Relaxed structures from a DFT study of the gas-phase reaction Ru(C2H5)Cp(CO) + B(OH)(OSiH3)2 → RuH(OB(OSiH3)2)(C2H5)Cp(CO); second reactant: a molecular model of boron's hydroxyl, surface modeled: silica

They can include metastable forms and fragments. Learned potentials proposed many of the starting structures.

A free molecule (1 B, 8 C, 17 H, 4 O, 1 Ru and 2 Si atoms, singlet), relaxed in ωB97X-D3(BJ):
33
pbc="F F F"
Ru -1.046 0.429 -0.64
C 0.239 0.96 -2.256
H -0.248 1.672 -2.941
H 1.031 1.493 -1.711
C 0.828 -0.216 -3.018
H 1.609 0.119 -3.723
H 1.298 -0.929 -2.323
H 0.064 -0.755 -3.603
C -2.323 0.802 1.217
H -2.537 0.032 1.955
C -3.04 1.045 -0.001
H -3.946 0.535 -0.326
C -2.399 2.137 -0.682
H -2.725 2.586 -1.62
C -1.275 2.545 0.096
H -0.571 3.339 -0.147
C -1.24 1.713 1.255
H -0.456 1.725 2.013
C -1.289 -1.409 -0.9
O -1.474 -2.524 -1.057
H -1.616 0.296 -2.081
O 0.819 -0.052 0.067
B 1.032 -0.851 1.111
O 2.337 -1.09 1.54
Si 3.631 -0.425 0.754
H 4.844 -0.906 1.465
H 3.599 1.059 0.814
H 3.696 -0.865 -0.663
O 0.022 -1.476 1.835
Si 0.257 -2.511 3.1
H 1.033 -3.708 2.691
H -1.096 -2.935 3.544
H 0.941 -1.835 4.232

The reactants' complex (1 B, 8 C, 17 H, 4 O, 1 Ru and 2 Si atoms, singlet), relaxed in ωB97X-D3(BJ):
33
pbc="F F F"
Ru 0.411 -1.67 0.851
C 0.501 -2.16 -1.174
H 1.079 -1.537 -1.865
H -0.474 -2.432 -1.595
C 1.246 -3.261 -0.52
H 0.751 -4.24 -0.507
H 2.303 -3.36 -0.803
H 1.442 -3.071 0.69
C -1.713 -1.109 1.024
H -2.301 -0.749 0.18
C -1.572 -2.468 1.441
H -2.056 -3.333 0.987
C -0.723 -2.485 2.601
H -0.424 -3.372 3.16
C -0.338 -1.155 2.897
H 0.3 -0.835 3.719
C -0.926 -0.299 1.898
H -0.817 0.783 1.837
C 1.9 -0.554 0.724
O 2.796 0.166 0.689
O -0.493 0.834 -1.472
H -0.203 0.117 -0.874
B -0.185 2.088 -1.041
O 0.378 2.312 0.191
Si 0.988 3.73 0.783
H 1.527 3.421 2.13
H 2.073 4.241 -0.09
H -0.081 4.754 0.904
O -0.453 3.159 -1.86
Si -1.093 3.113 -3.387
H -2.454 2.522 -3.367
H -1.169 4.519 -3.853
H -0.22 2.332 -4.298
